Relaxed structures from a DFT study of these cases:
- a 2-atom Cu cluster on α-cristobalite SiO2(101) with 4.9 Si-CH3 per nm²
- a single Cu adatom on α-cristobalite SiO2(101) with 4.9 Si-CH3 per nm²
- a 3-atom Cu cluster on α-cristobalite SiO2(101) with 4.9 Si-CH3 per nm²
- a 4-atom Cu cluster on α-cristobalite SiO2(101) with 4.9 Si-CH3 per nm²
- a 5-atom Cu cluster on α-cristobalite SiO2(101) with 4.9 Si-CH3 per nm²
- a 6-atom Cu cluster on α-cristobalite SiO2(101) with 4.9 Si-CH3 per nm²

They can include metastable forms and reference structures, such as a clean host or a free molecule. Learned potentials proposed many of the starting structures, and made any amorphous part.

A slab (C8Cu6H32O56Si32), relaxed in r2SCAN+rVV10 with the first 40 atoms held:
134
Lattice="12.8567 0 0 -2.0524 12.6918 0 0 0 27.8" pbc="T T F"
H 7.08 2.814 2
H 3.353 5.987 2
H -0.375 9.16 2
H 8.755 12.333 2
H 1.73 0.184 2.474
H 10.859 3.357 2.474
H 7.132 6.53 2.474
H 3.405 9.703 2.474
O 5.86 1.102 3.332
O 2.133 4.275 3.332
O 11.262 7.448 3.332
O 7.535 10.621 3.332
Si 6.589 2.542 3.355
Si 2.862 5.715 3.355
Si -0.866 8.888 3.355
Si 8.264 12.061 3.355
Si 2.254 0.294 3.843
O 9.266 0.518 3.774
Si 11.383 3.467 3.843
O 5.539 3.691 3.774
Si 7.656 6.64 3.843
O 1.812 6.864 3.774
Si 3.929 9.813 3.843
O 10.942 10.037 3.774
O 0 2.816 3.898
O 9.129 5.989 3.898
O 5.402 9.162 3.898
O 1.675 12.335 3.898
Si 5.232 0.017 4.345
O 2.383 1.84 4.29
Si 1.505 3.19 4.345
O 11.512 5.013 4.29
Si 10.634 6.363 4.345
O 7.785 8.186 4.29
Si 6.907 9.536 4.345
O 4.058 11.359 4.29
O 7.806 2.577 4.414
O 4.078 5.75 4.414
O 0.351 8.923 4.414
O 9.48 12.096 4.414
Si 9.102 1.719 4.843
Si 5.375 4.892 4.842
Si 1.648 8.065 4.847
Si 10.777 11.238 4.841
O 10.409 2.672 4.868
O 6.681 5.845 4.868
O 2.954 9.018 4.867
O -0.774 12.191 4.868
O 5.27 0.642 5.841
O 1.561 3.803 5.841
O 10.673 6.982 5.841
O 6.959 10.158 5.841
O 8.888 1.122 6.325
O 5.159 4.287 6.32
O 1.441 7.473 6.333
O 10.558 10.633 6.319
Si 4.743 0.362 7.341
Si 1.018 3.537 7.336
Si 10.142 6.708 7.34
O 5.67 8.45 7.337
Si 6.425 9.876 7.337
O 0.264 2.111 7.371
O 9.395 5.277 7.365
O 1.949 11.62 7.35
O -0.019 4.707 7.732
O 11.009 0.585 7.817
Si 9.547 1.271 7.791
O 3.707 1.517 7.792
O 7.281 3.753 7.815
Si 5.819 4.441 7.785
O 3.553 6.938 7.837
Si 2.087 7.617 7.808
O 9.106 7.867 7.774
O -0.173 10.102 7.803
Si -1.635 10.787 7.782
O 5.387 11.036 7.774
O 9.703 2.821 8.232
O 5.98 5.995 8.208
O 2.239 9.169 8.248
O -1.475 12.34 8.209
Si 12.499 0.972 8.345
Si 8.767 4.149 8.347
Si 5.053 7.325 8.332
Si 1.31 10.502 8.34
O 5.96 0.393 8.412
O 2.225 3.573 8.417
O 11.357 6.747 8.41
O 7.627 9.903 8.426
O 8.581 0.518 8.846
O 4.85 3.699 8.842
Si -0.186 5.888 8.838
O 10.254 10.044 8.839
Si 5.227 12.243 8.848
Si 3.546 2.732 8.861
O 1.116 6.856 8.851
Si 8.956 9.068 8.859
C 12.415 1.515 10.106
C 8.672 4.723 10.098
C 5.01 7.912 10.079
C 1.198 11.11 10.075
H 11.576 2.2 10.241
H 7.857 5.442 10.203
H 4.179 8.611 10.211
H 0.41 11.862 10.157
H 0.463 2.026 10.437
H 9.589 5.206 10.437
H 5.926 8.413 10.393
H 2.127 11.547 10.444
C -0.401 5.188 10.526
C 3.371 2.139 10.598
H 11.675 4.427 10.57
C 8.821 8.441 10.588
H 4.225 10.881 10.64
C 5.04 11.609 10.575
H 2.567 1.415 10.724
H 4.831 7.062 10.749
H 8.027 7.707 10.718
H 0.93 10.274 10.735
H 12.252 0.653 10.757
H 8.464 3.881 10.762
H 4.302 1.672 10.929
H 0.536 4.734 10.863
H 9.767 7.965 10.867
H 5.964 11.117 10.89
H -0.666 5.984 11.236
H 3.169 2.988 11.262
H 8.643 9.266 11.282
H 4.833 12.432 11.263
Cu 2.923 5.51 12.408
Cu 1.152 6.987 12.409
Cu -0.569 8.52 12.467
Cu 3.367 7.748 12.72
Cu 1.578 9.271 12.824
Cu 3.752 10.016 12.817

A slab (C8Cu6H32O56Si32), relaxed in r2SCAN+rVV10 with the first 40 atoms held:
134
Lattice="12.8567 0 0 -2.0524 12.6918 0 0 0 27.8" pbc="T T F"
H 7.08 2.814 2
H 3.353 5.987 2
H -0.375 9.16 2
H 8.755 12.333 2
H 1.73 0.184 2.474
H 10.859 3.357 2.474
H 7.132 6.53 2.474
H 3.405 9.703 2.474
O 5.86 1.102 3.332
O 2.133 4.275 3.332
O 11.262 7.448 3.332
O 7.535 10.621 3.332
Si 6.589 2.542 3.355
Si 2.862 5.715 3.355
Si -0.866 8.888 3.355
Si 8.264 12.061 3.355
Si 2.254 0.294 3.843
O 9.266 0.518 3.774
Si 11.383 3.467 3.843
O 5.539 3.691 3.774
Si 7.656 6.64 3.843
O 1.812 6.864 3.774
Si 3.929 9.813 3.843
O 10.942 10.037 3.774
O 0 2.816 3.898
O 9.129 5.989 3.898
O 5.402 9.162 3.898
O 1.675 12.335 3.898
Si 5.232 0.017 4.345
O 2.383 1.84 4.29
Si 1.505 3.19 4.345
O 11.512 5.013 4.29
Si 10.634 6.363 4.345
O 7.785 8.186 4.29
Si 6.907 9.536 4.345
O 4.058 11.359 4.29
O 7.806 2.577 4.414
O 4.078 5.75 4.414
O 0.351 8.923 4.414
O 9.48 12.096 4.414
Si 9.101 1.719 4.844
Si 5.376 4.892 4.844
Si 1.648 8.066 4.844
Si 10.776 11.238 4.844
O 10.409 2.672 4.866
O 6.681 5.847 4.866
O 2.956 9.014 4.867
O -0.775 12.19 4.869
O 5.29 0.701 5.812
O 1.563 3.784 5.845
O 10.683 6.984 5.838
O 6.938 10.146 5.842
O 8.89 1.121 6.325
O 5.16 4.306 6.328
O 1.435 7.489 6.34
O 10.566 10.634 6.332
O 1.985 11.629 7.206
Si 4.752 0.386 7.301
Si 1.032 3.557 7.349
Si 10.143 6.721 7.333
O 0.221 2.166 7.435
O 9.384 5.302 7.373
Si 6.438 9.906 7.356
O 5.709 8.469 7.453
O 0.054 4.793 7.705
O 9.124 7.907 7.738
O 10.995 0.599 7.834
Si 9.534 1.285 7.798
O 3.692 1.506 7.786
O 7.282 3.78 7.816
Si 5.812 4.447 7.8
O 3.548 6.976 7.844
Si 2.1 7.677 7.798
O -0.131 10.17 7.809
Si -1.603 10.819 7.779
O 5.404 11.065 7.777
O 9.703 2.842 8.21
O 2.257 9.224 8.231
O -1.498 12.368 8.204
O 5.948 5.996 8.252
Si 1.37 10.593 8.299
O 5.961 0.41 8.377
Si 12.472 0.997 8.385
O 2.245 3.579 8.418
Si 8.767 4.164 8.355
O 11.357 6.76 8.405
Si 5.04 7.336 8.405
O 7.702 9.994 8.373
O 4.857 3.67 8.838
Si -0.188 5.913 8.847
Si 8.955 9.08 8.843
O 8.56 0.552 8.853
Si 3.547 2.711 8.875
O 1.096 6.959 8.884
O 10.328 10.005 8.869
Si 5.214 12.262 8.864
C 1.398 11.388 9.95
C 8.693 4.713 10.112
H 0.516 12.024 10.051
H 2.279 12.017 10.08
C 12.4 1.46 10.167
H 7.894 5.445 10.243
C 4.914 7.869 10.165
H 4.064 8.548 10.286
H 11.517 2.069 10.371
H 0.42 2.018 10.497
H 11.77 4.341 10.483
C -0.363 5.158 10.513
H 9.623 5.168 10.455
H 5.803 8.385 10.529
C 8.704 8.422 10.54
C 3.364 2.147 10.615
H 7.858 7.732 10.558
Cu -1.383 9.577 10.633
C 5.013 11.627 10.578
Cu 0.699 8.05 10.663
H 4.207 10.897 10.668
H 12.329 0.553 10.776
H 2.546 1.443 10.765
H 8.473 3.862 10.761
H 0.595 4.745 10.839
H 4.732 7.006 10.81
H 1.37 10.664 10.772
H 9.587 7.877 10.889
H 5.94 11.149 10.903
H 4.282 1.663 10.955
H 3.191 3.012 11.259
H -0.686 5.885 11.262
H 8.51 9.223 11.257
H 4.802 12.443 11.273
Cu 2.125 8.855 12.542
Cu -0.129 9.13 12.471
Cu -1.045 11.205 12.504
Cu 1.066 10.761 13.572

A slab (C8Cu6H32O56Si32), relaxed in r2SCAN+rVV10 with the first 40 atoms held:
134
Lattice="12.8567 0 0 -2.0524 12.6918 0 0 0 27.8" pbc="T T F"
H 7.08 2.814 2
H 3.353 5.987 2
H -0.375 9.16 2
H 8.755 12.333 2
H 1.73 0.184 2.474
H 10.859 3.357 2.474
H 7.132 6.53 2.474
H 3.405 9.703 2.474
O 5.86 1.102 3.332
O 2.133 4.275 3.332
O 11.262 7.448 3.332
O 7.535 10.621 3.332
Si 6.589 2.542 3.355
Si 2.862 5.715 3.355
Si -0.866 8.888 3.355
Si 8.264 12.061 3.355
Si 2.254 0.294 3.843
O 9.266 0.518 3.774
Si 11.383 3.467 3.843
O 5.539 3.691 3.774
Si 7.656 6.64 3.843
O 1.812 6.864 3.774
Si 3.929 9.813 3.843
O 10.942 10.037 3.774
O 0 2.816 3.898
O 9.129 5.989 3.898
O 5.402 9.162 3.898
O 1.675 12.335 3.898
Si 5.232 0.017 4.345
O 2.383 1.84 4.29
Si 1.505 3.19 4.345
O 11.512 5.013 4.29
Si 10.634 6.363 4.345
O 7.785 8.186 4.29
Si 6.907 9.536 4.345
O 4.058 11.359 4.29
O 7.806 2.577 4.414
O 4.078 5.75 4.414
O 0.351 8.923 4.414
O 9.48 12.096 4.414
Si 9.104 1.722 4.841
Si 5.375 4.894 4.841
Si 1.647 8.066 4.842
Si 10.778 11.239 4.841
O 10.41 2.67 4.862
O 6.68 5.844 4.865
O 2.953 9.017 4.861
O -0.776 12.194 4.862
O 5.275 0.635 5.838
O 1.541 3.814 5.834
O 10.68 7.011 5.827
O 6.95 10.139 5.842
O 8.901 1.139 6.33
O 5.172 4.295 6.331
O 1.435 7.469 6.322
O 10.571 10.645 6.322
Si 4.755 0.336 7.334
Si 1.054 3.548 7.345
O 9.448 5.257 7.287
Si 10.163 6.704 7.324
Si 6.431 9.871 7.345
O 0.344 2.101 7.413
O 5.679 8.444 7.394
O 1.958 11.602 7.351
O 11.028 0.627 7.813
Si 9.555 1.288 7.796
O 3.711 1.492 7.767
O 7.325 3.814 7.822
Si 5.849 4.452 7.783
O 0.005 4.679 7.798
O 3.552 6.939 7.808
Si 2.086 7.612 7.792
O 9.114 7.835 7.798
O -0.164 10.11 7.812
Si -1.633 10.773 7.791
O 5.406 11.047 7.75
O 2.241 9.159 8.233
O -1.49 12.323 8.241
O 9.7 2.832 8.253
O 5.932 5.982 8.265
O 5.975 0.379 8.394
Si 12.52 0.973 8.351
O 2.323 3.623 8.351
Si 8.823 4.201 8.354
O 11.386 6.739 8.381
Si 5.024 7.331 8.373
O 7.657 9.909 8.396
Si 1.321 10.492 8.351
O 8.588 0.507 8.834
Si 3.55 2.689 8.845
O 4.943 3.584 8.848
O 1.131 6.853 8.843
O 10.264 10.009 8.831
Si -0.174 5.891 8.869
Si 8.955 9.051 8.87
Si 5.228 12.217 8.866
C 8.846 4.936 10.044
C 12.402 1.536 10.114
H 9.629 5.691 10.137
C 4.925 7.874 10.129
C 1.242 11.079 10.095
H 11.573 2.266 10.167
H 0.433 11.803 10.203
Cu 6.266 2.754 10.281
H 7.888 5.416 10.256
H 4.078 8.548 10.264
H 2.164 11.558 10.428
H 0.434 2.023 10.511
H 5.822 8.395 10.464
H 2.443 1.384 10.595
C 3.276 2.087 10.558
C -0.376 5.268 10.587
C 8.759 8.485 10.606
H 4.277 10.766 10.601
C 5.059 11.526 10.557
H 12.179 0.658 10.745
H 11.656 4.561 10.683
H 7.969 7.744 10.723
H 8.998 4.176 10.818
H 4.772 7.01 10.781
H 1.032 10.244 10.766
H 4.163 1.574 10.945
Cu 8.306 1.795 10.913
H 0.541 4.766 10.908
H 6 11.06 10.858
H 9.689 8.039 10.967
H 3.063 2.916 11.238
H -0.56 6.091 11.281
H 8.529 9.336 11.251
H 4.828 12.308 11.288
Cu 10.505 1.482 11.685
Cu 6.671 2.26 12.501
Cu 8.784 1.525 13.203
Cu 7.015 1.619 14.689

A slab (C8Cu6H32O56Si32), relaxed in r2SCAN+rVV10 with the first 40 atoms held:
134
Lattice="12.8567 0 0 -2.0524 12.6918 0 0 0 27.8" pbc="T T F"
H 7.08 2.814 2
H 3.353 5.987 2
H -0.375 9.16 2
H 8.755 12.333 2
H 1.73 0.184 2.474
H 10.859 3.357 2.474
H 7.132 6.53 2.474
H 3.405 9.703 2.474
O 5.86 1.102 3.332
O 2.133 4.275 3.332
O 11.262 7.448 3.332
O 7.535 10.621 3.332
Si 6.589 2.542 3.355
Si 2.862 5.715 3.355
Si -0.866 8.888 3.355
Si 8.264 12.061 3.355
Si 2.254 0.294 3.843
O 9.266 0.518 3.774
Si 11.383 3.467 3.843
O 5.539 3.691 3.774
Si 7.656 6.64 3.843
O 1.812 6.864 3.774
Si 3.929 9.813 3.843
O 10.942 10.037 3.774
O 0 2.816 3.898
O 9.129 5.989 3.898
O 5.402 9.162 3.898
O 1.675 12.335 3.898
Si 5.232 0.017 4.345
O 2.383 1.84 4.29
Si 1.505 3.19 4.345
O 11.512 5.013 4.29
Si 10.634 6.363 4.345
O 7.785 8.186 4.29
Si 6.907 9.536 4.345
O 4.058 11.359 4.29
O 7.806 2.577 4.414
O 4.078 5.75 4.414
O 0.351 8.923 4.414
O 9.48 12.096 4.414
Si 9.103 1.72 4.843
Si 5.375 4.892 4.839
Si 1.649 8.066 4.847
Si 10.777 11.239 4.839
O 10.408 2.672 4.866
O 6.68 5.845 4.865
O 2.954 9.019 4.864
O -0.774 12.191 4.865
O 5.267 0.641 5.84
O 1.556 3.802 5.84
O 10.672 6.977 5.842
O 6.964 10.16 5.84
O 8.89 1.124 6.327
O 5.161 4.276 6.312
O 1.447 7.482 6.335
O 10.553 10.634 6.314
Si 4.741 0.353 7.338
Si 1.02 3.53 7.337
Si 10.15 6.695 7.342
O 5.68 8.436 7.315
Si 6.434 9.861 7.333
O 1.956 11.608 7.343
O 0.27 2.102 7.365
O 9.405 5.263 7.364
O -0.016 4.694 7.747
O 11.01 0.586 7.816
Si 9.548 1.266 7.794
O 3.709 1.501 7.805
O 7.284 3.746 7.805
Si 5.822 4.428 7.775
O 3.558 6.949 7.836
Si 2.089 7.621 7.812
O 9.111 7.85 7.781
O -0.176 10.101 7.784
Si -1.639 10.781 7.775
O 5.392 11.014 7.779
O 9.693 2.811 8.247
O 5.981 5.982 8.189
O -1.482 12.333 8.207
Si 12.502 0.97 8.343
Si 8.766 4.144 8.348
Si 5.065 7.317 8.316
O 2.229 9.17 8.266
Si 1.3 10.503 8.336
O 5.968 0.382 8.4
O 2.234 3.563 8.409
O 11.366 6.735 8.408
O 7.631 9.883 8.424
O 8.585 0.497 8.843
O 4.856 3.686 8.832
Si -0.178 5.881 8.848
O 1.123 6.847 8.846
O 10.254 10.034 8.83
Si 5.229 12.231 8.836
Si 3.55 2.725 8.866
Si 8.963 9.053 8.862
C 12.421 1.522 10.1
C 8.659 4.73 10.093
C 5.046 7.905 10.06
C 1.153 11.146 10.056
H 0.329 11.861 10.107
H 11.601 2.231 10.225
H 7.841 5.447 10.187
H 4.224 8.615 10.19
H 0.48 2.012 10.435
H 9.573 5.219 10.434
H 5.971 8.395 10.368
H 2.053 11.647 10.416
C -0.38 5.204 10.545
H 4.153 10.869 10.521
C 3.377 2.153 10.609
H 11.668 4.476 10.618
C 8.837 8.438 10.594
C 4.997 11.583 10.56
H 2.589 1.413 10.743
H 4.853 7.064 10.737
H 8.053 7.696 10.736
H 0.925 10.322 10.745
H 12.23 0.67 10.756
H 8.449 3.894 10.764
H 0.547 4.717 10.863
H 9.79 7.976 10.873
H 5.895 11.06 10.898
H 4.315 1.714 10.955
H 3.152 3.01 11.255
H -0.588 6.018 11.255
H 8.656 9.266 11.285
H 4.764 12.394 11.255
Cu 3.745 10.104 12.311
Cu 2.949 5.572 12.509
Cu 1.174 7.047 12.538
Cu 3.397 7.836 12.657
Cu -0.549 8.569 12.687
Cu 1.624 9.345 12.839

A slab (C8Cu6H32O56Si32), relaxed in r2SCAN+rVV10 with the first 40 atoms held:
134
Lattice="12.8567 0 0 -2.0524 12.6918 0 0 0 27.8" pbc="T T F"
H 7.08 2.814 2
H 3.353 5.987 2
H -0.375 9.16 2
H 8.755 12.333 2
H 1.73 0.184 2.474
H 10.859 3.357 2.474
H 7.132 6.53 2.474
H 3.405 9.703 2.474
O 5.86 1.102 3.332
O 2.133 4.275 3.332
O 11.262 7.448 3.332
O 7.535 10.621 3.332
Si 6.589 2.542 3.355
Si 2.862 5.715 3.355
Si -0.866 8.888 3.355
Si 8.264 12.061 3.355
Si 2.254 0.294 3.843
O 9.266 0.518 3.774
Si 11.383 3.467 3.843
O 5.539 3.691 3.774
Si 7.656 6.64 3.843
O 1.812 6.864 3.774
Si 3.929 9.813 3.843
O 10.942 10.037 3.774
O 0 2.816 3.898
O 9.129 5.989 3.898
O 5.402 9.162 3.898
O 1.675 12.335 3.898
Si 5.232 0.017 4.345
O 2.383 1.84 4.29
Si 1.505 3.19 4.345
O 11.512 5.013 4.29
Si 10.634 6.363 4.345
O 7.785 8.186 4.29
Si 6.907 9.536 4.345
O 4.058 11.359 4.29
O 7.806 2.577 4.414
O 4.078 5.75 4.414
O 0.351 8.923 4.414
O 9.48 12.096 4.414
Si 9.102 1.719 4.844
Si 5.375 4.892 4.842
Si 1.649 8.067 4.843
Si 10.777 11.239 4.843
O 10.408 2.671 4.865
O 6.679 5.848 4.866
O 2.956 9.016 4.865
O -0.775 12.19 4.868
O 5.281 0.671 5.825
O 1.547 3.795 5.843
O 10.68 6.981 5.84
O 6.942 10.165 5.834
O 8.888 1.117 6.324
O 5.166 4.296 6.324
O 1.442 7.482 6.331
O 10.572 10.635 6.332
Si 4.767 0.348 7.32
Si 1.034 3.515 7.347
Si 10.166 6.67 7.337
Si 6.46 9.877 7.344
O 2.01 11.587 7.268
O 0.29 2.082 7.388
O 9.437 5.235 7.351
O 5.766 8.419 7.39
O 11.015 0.579 7.8
Si 9.546 1.248 7.792
O 3.707 1.464 7.808
O 7.3 3.754 7.799
Si 5.827 4.412 7.791
O 0.001 4.68 7.77
O 3.579 6.964 7.801
Si 2.104 7.627 7.795
O 9.108 7.811 7.779
O -0.12 10.147 7.807
Si -1.598 10.782 7.782
O 5.399 10.988 7.819
O 9.699 2.793 8.246
Si 8.784 4.131 8.348
O 5.967 5.96 8.255
Si 5.072 7.306 8.337
O 2.255 9.169 8.256
Si 1.376 10.54 8.342
O -1.515 12.312 8.271
O 5.994 0.382 8.376
Si 12.487 0.971 8.369
O 2.263 3.554 8.397
O 11.387 6.728 8.399
O 7.728 9.952 8.354
O 8.598 0.475 8.841
O 4.877 3.635 8.831
O 1.149 6.838 8.838
Si 8.958 9.019 8.846
O 10.354 9.906 8.844
Si 3.557 2.689 8.873
Si -0.165 5.868 8.868
Si 5.229 12.219 8.874
C 1.393 11.296 10.022
C 12.385 1.528 10.12
C 8.693 4.726 10.089
C 4.944 7.905 10.088
H 4.152 8.682 10.093
H 2.181 12.049 10.107
H 7.884 5.452 10.191
H 0.437 11.787 10.217
H 11.534 2.199 10.252
Cu -1.2 9.097 10.308
H 0.423 2.059 10.446
H 9.614 5.206 10.423
H 5.846 8.359 10.497
C 3.358 2.134 10.613
H 11.727 4.451 10.628
C -0.34 5.2 10.57
H 7.849 7.731 10.607
C 8.687 8.428 10.565
C 5.017 11.624 10.601
H 2.556 1.408 10.74
H 4.664 7.049 10.734
H 4.186 10.926 10.713
H 12.242 0.67 10.782
H 8.481 3.894 10.764
H 1.537 10.549 10.81
H 0.597 4.729 10.879
H 5.929 11.124 10.936
H 4.281 1.674 10.973
H 9.571 7.911 10.954
Cu 0.816 8.144 11.016
H 8.481 9.262 11.24
H 3.147 2.994 11.253
H -0.563 5.998 11.287
H 4.837 12.463 11.277
Cu 3.095 7.995 11.597
Cu -0.594 9.223 12.534
Cu 1.569 8.594 13.2
Cu 0.113 9.583 14.697

A slab (C8Cu6H32O56Si32), relaxed in r2SCAN+rVV10 with the first 40 atoms held:
134
Lattice="12.8567 0 0 -2.0524 12.6918 0 0 0 27.8" pbc="T T F"
H 7.08 2.814 2
H 3.353 5.987 2
H -0.375 9.16 2
H 8.755 12.333 2
H 1.73 0.184 2.474
H 10.859 3.357 2.474
H 7.132 6.53 2.474
H 3.405 9.703 2.474
O 5.86 1.102 3.332
O 2.133 4.275 3.332
O 11.262 7.448 3.332
O 7.535 10.621 3.332
Si 6.589 2.542 3.355
Si 2.862 5.715 3.355
Si -0.866 8.888 3.355
Si 8.264 12.061 3.355
Si 2.254 0.294 3.843
O 9.266 0.518 3.774
Si 11.383 3.467 3.843
O 5.539 3.691 3.774
Si 7.656 6.64 3.843
O 1.812 6.864 3.774
Si 3.929 9.813 3.843
O 10.942 10.037 3.774
O 0 2.816 3.898
O 9.129 5.989 3.898
O 5.402 9.162 3.898
O 1.675 12.335 3.898
Si 5.232 0.017 4.345
O 2.383 1.84 4.29
Si 1.505 3.19 4.345
O 11.512 5.013 4.29
Si 10.634 6.363 4.345
O 7.785 8.186 4.29
Si 6.907 9.536 4.345
O 4.058 11.359 4.29
O 7.806 2.577 4.414
O 4.078 5.75 4.414
O 0.351 8.923 4.414
O 9.48 12.096 4.414
Si 9.103 1.72 4.843
Si 5.375 4.892 4.839
Si 1.648 8.066 4.846
Si 10.778 11.239 4.841
O 10.408 2.674 4.865
O 6.68 5.846 4.865
O 2.955 9.016 4.867
O -0.775 12.193 4.864
O 5.261 0.638 5.84
O 1.567 3.796 5.841
O 10.664 6.983 5.838
O 6.961 10.177 5.832
O 8.89 1.129 6.325
O 5.152 4.291 6.315
O 1.452 7.478 6.345
O 10.569 10.632 6.317
Si 4.729 0.383 7.344
Si 1.029 3.557 7.34
Si 10.132 6.731 7.338
O 5.648 8.469 7.279
Si 6.409 9.898 7.32
O 0.236 2.157 7.409
O 9.401 5.296 7.404
O 1.909 11.655 7.369
O 0.019 4.77 7.693
O 11.001 0.605 7.827
Si 9.534 1.279 7.798
O 3.713 1.56 7.78
O 7.278 3.774 7.798
Si 5.814 4.45 7.777
Si 2.093 7.666 7.812
O 9.104 7.896 7.763
Si -1.649 10.809 7.789
O 5.369 11.047 7.763
O 3.548 6.977 7.903
O -0.191 10.119 7.851
O 9.686 2.831 8.239
O 5.979 6.014 8.174
O -1.483 12.368 8.187
Si 5.079 7.353 8.301
O 2.224 9.209 8.252
O 5.951 0.404 8.407
Si 12.487 0.991 8.363
O 2.229 3.601 8.421
Si 8.754 4.158 8.364
O 11.367 6.793 8.387
O 7.597 9.899 8.42
Si 1.289 10.546 8.38
O 8.566 0.519 8.838
O 4.848 3.73 8.842
Si -0.214 5.899 8.824
O 10.214 10.087 8.834
Si 3.549 2.755 8.875
O 1.104 6.902 8.885
Si 8.938 9.087 8.86
Si 5.208 12.245 8.858
C 5.164 7.996 10.034
C 12.412 1.489 10.136
C 8.623 4.71 10.119
C 1.217 11.138 10.118
H 7.775 5.389 10.227
H 4.3 8.691 10.155
H 0.363 11.809 10.24
H 11.564 2.154 10.306
H 6.072 8.556 10.251
H 11.585 4.428 10.443
H 2.114 11.683 10.414
H 0.456 2.003 10.472
C -0.461 5.159 10.487
H 9.512 5.231 10.477
C 3.384 2.152 10.602
C 8.806 8.446 10.58
C 5.032 11.617 10.577
H 2.575 1.433 10.73
H 5.132 7.108 10.713
H 8.068 7.652 10.688
H 4.205 10.916 10.703
H 12.271 0.606 10.764
H 8.444 3.854 10.773
H 0.442 4.64 10.822
H 1.1 10.299 10.81
H 4.313 1.672 10.918
Cu 1.635 7.242 10.877
H 9.775 8.045 10.886
H 5.949 11.11 10.887
H -0.713 5.904 11.247
H 3.206 2.998 11.275
H 8.549 9.248 11.276
H 4.868 12.447 11.268
Cu 3.813 7.866 11.775
Cu 2.809 5.807 12.435
Cu 1.938 7.984 13.049
Cu 3.737 9.33 13.652
Cu 4.087 7.009 13.966

A slab (C8Cu6H32O56Si32), relaxed in r2SCAN+rVV10 with the first 40 atoms held:
134
Lattice="12.8567 0 0 -2.0524 12.6918 0 0 0 27.8" pbc="T T F"
H 7.08 2.814 2
H 3.353 5.987 2
H -0.375 9.16 2
H 8.755 12.333 2
H 1.73 0.184 2.474
H 10.859 3.357 2.474
H 7.132 6.53 2.474
H 3.405 9.703 2.474
O 5.86 1.102 3.332
O 2.133 4.275 3.332
O 11.262 7.448 3.332
O 7.535 10.621 3.332
Si 6.589 2.542 3.355
Si 2.862 5.715 3.355
Si -0.866 8.888 3.355
Si 8.264 12.061 3.355
Si 2.254 0.294 3.843
O 9.266 0.518 3.774
Si 11.383 3.467 3.843
O 5.539 3.691 3.774
Si 7.656 6.64 3.843
O 1.812 6.864 3.774
Si 3.929 9.813 3.843
O 10.942 10.037 3.774
O 0 2.816 3.898
O 9.129 5.989 3.898
O 5.402 9.162 3.898
O 1.675 12.335 3.898
Si 5.232 0.017 4.345
O 2.383 1.84 4.29
Si 1.505 3.19 4.345
O 11.512 5.013 4.29
Si 10.634 6.363 4.345
O 7.785 8.186 4.29
Si 6.907 9.536 4.345
O 4.058 11.359 4.29
O 7.806 2.577 4.414
O 4.078 5.75 4.414
O 0.351 8.923 4.414
O 9.48 12.096 4.414
Si 9.103 1.72 4.844
Si 5.374 4.892 4.844
Si 1.647 8.066 4.844
Si 10.778 11.238 4.844
O 10.411 2.668 4.866
O 6.679 5.844 4.867
O 2.953 9.018 4.864
O -0.774 12.193 4.864
O 5.281 0.637 5.838
O 1.533 3.799 5.842
O 10.691 7.045 5.812
O 6.964 10.129 5.844
O 8.89 1.142 6.34
O 5.166 4.289 6.332
O 1.436 7.469 6.325
O 10.563 10.653 6.328
O 9.436 5.287 7.212
Si 4.738 0.373 7.332
Si 10.154 6.734 7.301
Si 6.434 9.903 7.349
Si 1.033 3.56 7.356
O 5.624 8.512 7.439
O 1.924 11.648 7.369
O 0.302 2.125 7.455
O 3.721 1.559 7.738
O 5.457 11.141 7.7
O 10.999 0.631 7.849
Si 9.551 1.332 7.798
O 7.322 3.827 7.813
Si 5.85 4.475 7.78
O 0.001 4.72 7.778
O 3.54 6.95 7.834
Si 2.078 7.634 7.797
O 9.097 7.857 7.783
O -0.177 10.128 7.82
Si -1.646 10.795 7.801
O 9.71 2.879 8.229
O 5.953 6.022 8.209
O 2.244 9.19 8.211
Si 8.824 4.248 8.303
O -1.51 12.345 8.252
O 5.948 0.406 8.408
Si 12.491 0.992 8.407
O 2.299 3.646 8.371
O 11.363 6.757 8.376
Si 5.016 7.344 8.387
O 7.646 9.927 8.416
Si 1.309 10.513 8.355
Si 3.55 2.733 8.842
O 10.256 10.021 8.84
Si 5.212 12.256 8.845
O 8.544 0.617 8.885
O 4.925 3.657 8.87
Si -0.189 5.918 8.864
O 1.106 6.899 8.852
Si 8.948 9.059 8.874
C 8.859 5.026 9.964
H 7.928 5.574 10.129
H 9.685 5.731 10.066
C 1.239 11.068 10.111
C 12.366 1.526 10.167
C 4.941 7.804 10.17
H 11.525 2.216 10.285
H 0.406 11.759 10.251
H 4.072 8.434 10.371
H 2.15 11.573 10.435
H 0.404 2.03 10.535
C 3.298 2.075 10.539
H 5.829 8.337 10.511
H 4.289 10.707 10.492
C 5.046 11.493 10.509
H 2.472 1.362 10.553
Cu 6.063 3.218 10.625
C -0.391 5.285 10.578
C 8.761 8.485 10.61
Cu 8.119 1.706 10.654
H 11.644 4.574 10.674
H 7.97 7.747 10.743
H 12.171 0.665 10.811
H 8.939 4.288 10.773
H 4.843 6.896 10.774
H 1.074 10.212 10.77
H 5.995 11.039 10.804
H 4.192 1.557 10.901
H 0.528 4.788 10.897
H 9.692 8.036 10.963
H 3.076 2.875 11.249
H -0.579 6.106 11.274
H 8.543 9.339 11.256
H 4.773 12.225 11.273
Cu 9.539 2.483 12.51
Cu 7.278 2.74 12.485
Cu 6.418 4.842 12.456
Cu 8.507 4.388 13.525
